Relaxed surfaces of CuHf4S8 (F-43m)

Miller indices refer to the conventional cell with roughly a = 10.3 Å. A slab's termination, or an adsorbate's site, needn't be the most stable one. Unless it was free, the lattice is the bulk crystal's, which may come from another functional.

A (100) slab with O added as an adsorbate (2 Cu, 8 Hf, 1 O and 16 S atoms), relaxed in r2SCAN with the first 13 atoms held:
27
Lattice="7.3006 0 0 0 7.3006 0 0 0 22.8065" pbc="T T F"
S 1.952 0 6.135
S 5.348 0 6.135
S 1.949 3.65 6.346
S 5.352 3.65 6.346
Hf 3.65 1.767 6.606
Hf 3.65 5.534 6.606
Cu 0 0 7.333
S 0 1.841 8.841
S 0 5.46 8.841
Hf 1.788 3.65 8.907
Hf 5.513 3.65 8.907
S 3.65 1.865 8.994
S 3.65 5.436 8.994
S 1.724 0 11.37
S 5.527 0 11.362
S 1.821 3.65 11.417
S 5.509 3.65 11.383
Hf 0.055 1.754 11.594
Hf 0.055 5.547 11.594
Cu 3.665 3.65 12.93
Hf 5.243 0 13.815
S 7.133 1.778 13.987
S 7.133 5.523 13.987
S 3.621 1.743 14.147
S 3.621 5.558 14.147
Hf 1.726 0 14.489
O 1.496 0 16.221

A (100) slab (2 Cu, 8 Hf and 16 S atoms), relaxed in r2SCAN with the first 13 atoms held:
26
Lattice="7.3006 0 0 0 7.3006 0 0 0 22.8065" pbc="T T F"
S 1.952 0 6.135
S 5.348 0 6.135
S 1.949 3.65 6.346
S 5.352 3.65 6.346
Hf 3.65 1.767 6.606
Hf 3.65 5.534 6.606
Cu 0 0 7.333
S 0 1.841 8.841
S 0 5.46 8.841
Hf 1.788 3.65 8.907
Hf 5.513 3.65 8.907
S 3.65 1.865 8.994
S 3.65 5.436 8.994
S 1.784 0 11.311
S 5.516 0 11.311
Hf 0 1.863 11.399
Hf 0 5.438 11.399
S 1.809 3.65 11.465
S 5.491 3.65 11.465
Cu 3.65 3.651 12.962
Hf 1.885 0 13.701
Hf 5.416 0 13.701
S 0 1.7 13.962
S 0 5.601 13.961
S 3.65 1.699 14.168
S 3.65 5.601 14.168
